Relaxed structures from a DFT study of an O vacancy holding one H in amorphous Sn-Zn oxide (Sn:Zn = 1:2)

They can include metastable forms and reference structures, such as a clean host or a free molecule. Learned potentials proposed many of the starting structures, and made any amorphous part.

A periodic cell (HO87Sn22Zn44, charge +1), relaxed in HSE06:
154
Lattice="12.3162 0 0 0 12.3162 0 0 0 12.3162" pbc="T T T"
Zn 6.676 9.776 0.067
O 1.886 1.626 0.225
O 4.608 7.749 0.153
O 10.707 2.385 0.424
Zn 3.72 2.651 0.494
O 4.831 0.938 0.626
Zn 1.137 7.504 0.568
Zn 6.716 1.698 0.802
O 0.169 4.649 0.829
O 2.592 6.105 0.815
O 11.47 9.772 0.816
Zn 10.743 0.471 0.915
O 5.588 3.471 0.88
Sn 11.016 6.095 0.947
O 9.536 7.52 0.925
O 2.116 9.129 0.873
O 4.942 10.331 0.86
O 8.164 3.136 1.428
Sn 0.871 10.669 1.364
Sn 9.57 9.482 1.492
O 0.07 0.177 1.939
Sn 4.216 6.78 1.889
O 7.506 9.491 1.869
O 9.469 11.602 1.926
O 2.654 11.703 1.933
O 2.484 3.062 2.142
Zn 10.03 3.206 2.059
Sn 4.723 11.851 2.12
Sn 1.8 1.175 2.236
O 0.066 7.134 2.189
Sn 6.775 4.238 2.325
Zn 1.417 4.938 2.278
O 6.811 0.381 2.401
O 6.01 6.062 2.392
O 10.227 5.122 2.498
O 4.55 8.32 3.167
O 3.232 5.681 3.321
O 0.959 9.941 3.309
O 4.207 0.977 3.433
Zn 3.679 3.753 3.439
O 10.25 9.014 3.364
Sn 6.454 9.198 3.542
Sn 8.487 12.143 3.549
O 10.916 2.826 3.665
O 5.548 3.45 3.73
Zn 6.012 1.589 3.833
Sn 12.075 8.266 3.896
Zn 2.901 9.042 3.924
O 5.31 10.831 3.887
O 7.894 4.632 3.963
O 1.429 0.92 4.189
O 0.698 4.719 4.2
Sn 11.016 4.739 4.33
O 7.477 7.716 4.298
Zn 6.688 6.027 4.516
O 7.946 10.444 4.51
O 10.177 0.169 4.697
Zn 11.784 1.461 4.65
Zn 9.347 7.771 4.684
O 7.716 1.312 4.806
O 10.964 6.708 4.777
O 1.596 7.85 4.811
Zn 1.374 11.283 4.788
Zn 2.039 6.002 4.887
Zn 3.152 1.317 5.052
O 3.151 3.225 5.273
Zn 8.055 3.312 5.361
O 3.022 10.36 5.356
O 11.831 9.242 5.709
Zn 11.01 10.939 5.674
Zn 4.697 4.062 5.901
O 9.882 4.062 5.915
O 5.971 9.171 6.01
Sn 4.816 10.896 5.996
Zn 1.452 3.634 6.203
O 5.717 5.761 6.182
Zn 9.111 0.729 6.337
O 12.244 2.464 6.291
O 0.312 11.951 6.271
O 4.182 0.508 6.479
Sn 7.916 9.94 6.531
O 6.347 3.193 6.574
Zn 1.21 8.603 6.644
O 1.989 5.42 6.725
O 9.067 8.279 6.678
O 6.657 11.627 6.765
Zn 6.001 1.327 6.929
O 9.471 11.171 6.898
Zn 5.401 7.56 6.954
O 8.586 2.159 7.51
O 3.556 7.669 7.527
Sn 0.497 1.085 7.629
H 1.99 9.836 7.729
Sn 9.835 3.737 7.899
O 8.341 5.088 7.911
Sn 6.369 4.734 8.018
Zn 10.792 8.475 7.955
O 1.819 2.628 8.123
O 4.316 4.337 8.083
Zn 8.322 7.043 8.088
O 4.571 10.742 8.122
O 0.287 7.938 8.236
Sn 3.038 5.917 8.306
Zn 3.461 0.039 8.394
O 11.031 1.012 8.427
O 6.377 6.762 8.621
O 7.565 9.617 8.556
Zn 10.142 11.606 8.728
O 11.271 4.693 8.845
Zn 3.448 9.158 8.807
O 6.004 0.911 8.85
O 1.476 12.107 8.912
Sn 6.479 11.23 8.971
Zn 0.847 10.01 9.081
Zn 3.51 2.965 9.327
Zn 0.632 3.795 9.253
O 11.199 10.119 9.336
O 8.364 12.21 9.314
O 9.688 7.516 9.382
Sn 7.726 1.851 9.47
O 6.564 3.518 9.601
O 1.639 5.436 9.709
O 9.442 2.915 9.855
O 3.536 1.167 9.989
O 4.024 6.309 10.044
Zn 0.803 7.314 9.981
Zn 10.609 5.996 10.229
O 4.825 9.078 10.238
Zn 10.894 1.584 10.336
O 2.075 8.835 10.309
Zn 8.744 8.971 10.263
O 0.441 2.191 10.488
Sn 5.654 7.273 10.626
Sn 1.79 0.454 10.879
O 6.446 11.316 10.979
O 3.243 11.292 11.117
Zn 4.826 0.079 11.222
O 3.752 3.702 11.15
O 10.379 0.056 11.348
Zn 5.701 4.086 11.31
O 7.271 8.235 11.302
Zn 11.169 10.55 11.295
Zn 2.866 5.41 11.363
Zn 8.45 11.974 11.389
O 7.757 1.6 11.489
O 6.586 5.746 11.54
O 12.025 6.933 11.564
O 0.666 11.37 11.728
O 9.705 5.252 11.828
Sn 3.535 9.45 11.801
O 9.047 10.101 11.847
Zn 9.127 3.311 11.855
Zn 8.18 6.628 12.18
Zn 0.253 2.962 12.31

A periodic cell (HO87Sn22Zn44, charge +1), relaxed in r2SCAN:
154
Lattice="12.3162 0 0 0 12.3162 0 0 0 12.3162" pbc="T T T"
Zn 6.77 9.815 0.009
O 4.641 7.747 0.133
O 1.867 1.599 0.219
O 10.687 2.392 0.467
Zn 3.686 2.67 0.458
O 4.81 0.965 0.557
Zn 1.124 7.488 0.562
O 0.173 4.668 0.705
Zn 6.684 1.719 0.778
O 2.585 6.098 0.795
O 5.537 3.507 0.874
Sn 10.993 6.081 0.931
O 2.129 9.077 0.931
O 11.42 9.728 0.948
O 5.016 10.316 0.86
Zn 10.721 0.495 0.977
O 9.505 7.515 0.998
O 8.121 3.118 1.421
Sn 0.854 10.619 1.444
Sn 9.515 9.496 1.611
Sn 4.212 6.8 1.875
O 7.469 9.479 1.877
O 2.647 11.634 1.935
O 0.071 0.164 1.968
O 9.444 11.644 2.011
O 2.435 3.106 2.079
Zn 9.954 3.143 2.093
Sn 4.717 11.872 2.07
Sn 1.848 1.159 2.237
Zn 1.389 4.93 2.19
O 0.06 7.092 2.19
Sn 6.753 4.275 2.302
O 6.74 0.41 2.393
O 6.025 6.118 2.374
O 10.244 5.053 2.473
O 4.513 8.343 3.178
O 4.046 1.069 3.297
O 3.268 5.677 3.295
Zn 3.625 3.747 3.39
O 0.946 9.887 3.389
O 10.249 9.043 3.498
Sn 6.414 9.209 3.555
Sn 8.429 12.215 3.633
O 10.837 2.738 3.7
O 5.495 3.51 3.741
Zn 5.875 1.625 3.788
O 7.889 4.687 3.927
Sn 12.07 8.18 3.93
O 5.263 10.879 3.876
Zn 2.877 9.042 3.961
O 0.718 4.672 4.104
O 1.418 0.921 4.186
Sn 11.044 4.668 4.304
O 7.475 7.712 4.256
Zn 6.646 6.053 4.507
O 7.907 10.454 4.511
Zn 11.796 1.384 4.644
Zn 9.317 7.661 4.682
O 10.116 0.149 4.768
O 7.562 1.404 4.783
Zn 2.101 5.869 4.823
O 10.95 6.629 4.775
O 1.624 7.74 4.77
Zn 1.385 11.276 4.808
Zn 3.053 1.437 5.052
O 3.11 3.349 5.298
Zn 8.119 3.347 5.283
O 2.99 10.349 5.438
Zn 10.948 10.716 5.531
Zn 4.819 3.992 5.774
O 9.876 4.09 5.903
O 11.79 9.009 5.851
O 4.607 0.704 6.032
O 5.924 9.138 5.953
Sn 4.829 10.89 5.957
O 5.645 5.802 6.14
O 0.097 11.906 6.057
O 12.255 2.449 6.296
Zn 1.43 3.698 6.351
O 6.462 3.27 6.545
Sn 7.942 9.9 6.529
Zn 1.248 8.037 6.648
O 9.018 8.191 6.63
Zn 9.847 0.722 6.652
Zn 6.802 1.282 6.682
O 1.814 5.624 6.747
O 6.687 11.536 6.766
Zn 5.302 7.569 6.908
O 9.583 10.999 6.949
H 4.541 0.97 6.97
O 8.658 2.079 7.45
Sn 0.742 0.955 7.463
O 3.416 7.75 7.526
Zn 10.835 8.452 7.74
Sn 9.832 3.791 7.886
O 4.309 4.344 8.05
Sn 6.35 4.75 7.989
O 8.333 5.119 7.951
Zn 8.276 7.082 8.117
O 4.428 10.818 8.055
O 1.809 2.893 8.188
O 11.136 0.827 8.252
Sn 3.026 5.893 8.317
O 0.402 8.217 8.337
Zn 3.06 12.196 8.365
O 6.063 0.965 8.627
O 6.329 6.803 8.572
O 7.538 9.604 8.553
O 11.27 4.768 8.839
Zn 10.148 11.479 8.799
Zn 3.53 9.136 8.892
Sn 6.475 11.267 8.936
O 1.229 11.765 9.128
Zn 3.456 2.926 9.295
Zn 0.564 3.817 9.324
O 9.763 7.514 9.262
O 8.391 12.216 9.319
Sn 7.716 1.867 9.452
Zn 0.636 9.936 9.473
O 6.58 3.55 9.606
O 10.935 9.963 9.607
O 1.612 5.494 9.75
O 9.499 2.87 9.796
O 3.424 1.083 9.891
O 4.03 6.358 10.031
Zn 0.835 7.306 10.031
Zn 10.91 1.476 10.165
Zn 10.586 6.04 10.215
Zn 8.938 9.015 10.241
O 2.14 8.843 10.323
O 4.895 9.146 10.259
O 0.395 2.125 10.481
Sn 5.705 7.304 10.597
Sn 1.706 0.368 10.933
O 6.414 11.413 10.946
Zn 4.767 0.134 11.129
O 3.76 3.688 11.097
O 7.369 8.253 11.219
O 3.226 11.295 11.215
Zn 5.704 4.099 11.298
O 10.376 0.094 11.378
Zn 2.889 5.408 11.352
Zn 8.437 12.024 11.404
O 7.769 1.653 11.479
O 6.596 5.761 11.542
Zn 11.068 10.562 11.488
O 11.98 7.02 11.563
Zn 9.165 3.293 11.828
O 9.683 5.257 11.796
O 0.628 11.233 11.802
Sn 3.577 9.459 11.871
O 8.962 10.154 11.948
Zn 8.174 6.66 12.197
Zn 0.209 2.928 12.287

A periodic cell (HO87Sn22Zn44, charge +1), relaxed in HSE06:
154
Lattice="12.3162 0 0 0 12.3162 0 0 0 12.3162" pbc="T T T"
Zn 6.769 9.812 0.004
O 4.623 7.743 0.149
O 1.876 1.576 0.22
O 10.679 2.386 0.498
Zn 3.696 2.65 0.454
O 4.819 0.945 0.567
Zn 1.129 7.473 0.583
O 0.157 4.669 0.705
Zn 6.69 1.711 0.781
O 2.596 6.09 0.81
O 5.547 3.489 0.872
Sn 10.989 6.09 0.933
O 2.113 9.083 0.917
O 5.018 10.32 0.852
Zn 10.726 0.483 0.986
O 9.513 7.529 0.989
O 11.401 9.764 0.954
O 8.112 3.119 1.433
Sn 0.85 10.619 1.44
Sn 9.51 9.503 1.609
Sn 4.218 6.795 1.884
O 7.472 9.474 1.885
O 2.653 11.615 1.942
O 0.091 0.161 1.968
O 9.43 11.642 2.026
O 2.441 3.078 2.08
Zn 9.946 3.17 2.105
Sn 4.72 11.86 2.071
Sn 1.871 1.135 2.23
Zn 1.385 4.899 2.177
O 0.035 7.112 2.186
Sn 6.737 4.255 2.306
O 6.74 0.394 2.403
O 6.017 6.092 2.358
O 10.252 5.074 2.479
O 4.522 8.336 3.176
O 4.045 1.046 3.292
O 3.29 5.678 3.301
Zn 3.616 3.746 3.394
O 0.933 9.881 3.375
O 10.247 9.049 3.486
Sn 6.417 9.212 3.55
Sn 8.418 12.208 3.64
O 10.826 2.764 3.718
O 5.489 3.493 3.734
Zn 5.869 1.609 3.789
O 7.873 4.674 3.914
Sn 12.06 8.186 3.922
O 5.267 10.863 3.873
Zn 2.882 9.033 3.979
O 0.709 4.69 4.085
O 1.432 0.923 4.167
Sn 11.048 4.683 4.303
O 7.466 7.725 4.254
Zn 6.655 6.057 4.491
O 7.895 10.457 4.518
Zn 11.806 1.398 4.63
Zn 9.317 7.689 4.689
O 10.093 0.163 4.754
O 7.562 1.402 4.775
Zn 2.092 5.872 4.807
O 10.947 6.635 4.762
O 1.605 7.742 4.762
Zn 1.385 11.275 4.784
Zn 3.053 1.445 5.054
O 3.123 3.355 5.304
Zn 8.138 3.355 5.28
O 3.005 10.37 5.422
Zn 10.931 10.71 5.513
Zn 4.839 4.001 5.77
O 11.767 8.992 5.837
O 9.898 4.108 5.914
O 4.601 0.684 6.025
O 5.924 9.148 5.969
Sn 4.835 10.888 5.957
O 0.071 11.912 6.002
O 5.672 5.806 6.14
O 12.29 2.443 6.292
Zn 1.459 3.704 6.386
O 6.478 3.282 6.548
Sn 7.927 9.909 6.53
Zn 9.874 0.728 6.642
Zn 1.192 7.957 6.648
O 8.993 8.206 6.634
Zn 6.83 1.297 6.674
O 1.823 5.66 6.75
O 6.682 11.543 6.755
Zn 5.31 7.564 6.918
O 9.57 10.997 6.934
H 4.585 0.959 6.956
Sn 0.763 0.927 7.412
O 8.685 2.094 7.447
O 3.441 7.731 7.557
Zn 10.817 8.459 7.758
Sn 9.82 3.806 7.887
O 8.329 5.121 7.942
O 4.329 4.367 8.05
Sn 6.354 4.756 7.986
Zn 8.271 7.082 8.12
O 4.433 10.836 8.05
O 11.166 0.804 8.231
O 1.837 2.967 8.208
Sn 3.037 5.884 8.327
O 0.383 8.215 8.343
Zn 3.03 12.2 8.354
O 7.523 9.64 8.544
O 6.089 0.989 8.601
O 6.333 6.793 8.588
O 11.254 4.758 8.847
Zn 10.145 11.475 8.777
Zn 3.539 9.132 8.904
Sn 6.48 11.303 8.909
O 1.231 11.738 9.162
Zn 3.45 2.92 9.313
Zn 0.562 3.823 9.334
O 9.748 7.514 9.273
O 8.394 12.239 9.304
Sn 7.725 1.881 9.447
Zn 0.628 9.929 9.485
O 6.6 3.56 9.595
O 10.916 9.965 9.615
O 1.625 5.512 9.749
O 9.504 2.864 9.786
O 3.417 1.065 9.898
O 4.041 6.346 10.037
Zn 0.841 7.308 10.036
Zn 10.929 1.464 10.134
Zn 10.579 6.041 10.226
Zn 8.925 9.02 10.249
O 2.14 8.838 10.33
O 4.881 9.126 10.287
O 0.399 2.123 10.495
Sn 5.697 7.298 10.61
Sn 1.706 0.355 10.934
O 6.402 11.418 10.903
Zn 4.751 0.106 11.144
O 3.769 3.685 11.106
O 7.357 8.246 11.217
O 3.209 11.282 11.247
Zn 5.712 4.101 11.295
O 10.371 0.109 11.376
Zn 2.901 5.407 11.357
Zn 8.437 12.032 11.379
O 7.76 1.659 11.466
Zn 11.06 10.582 11.488
O 6.582 5.77 11.555
O 11.983 7.006 11.57
Zn 9.177 3.279 11.833
O 9.68 5.26 11.813
O 0.618 11.249 11.819
Sn 3.57 9.45 11.879
O 8.938 10.164 11.956
Zn 8.172 6.662 12.202
Zn 0.194 2.912 12.302
